Relaxed crystal structures

EuMnSbF (P4/nmm), relaxed in r2SCAN:
{"group": "P4/nmm", "origin": 2, "cell": {"a": 4.276, "c": 9.355}, "sites": [["Eu", "2c", 0.25, 0.25, 0.3578], ["Mn", "2a", 0.75, 0.25, 0], ["Sb", "2c", 0.25, 0.25, 0.818], ["F", "2b", 0.75, 0.25, 0.5]]}
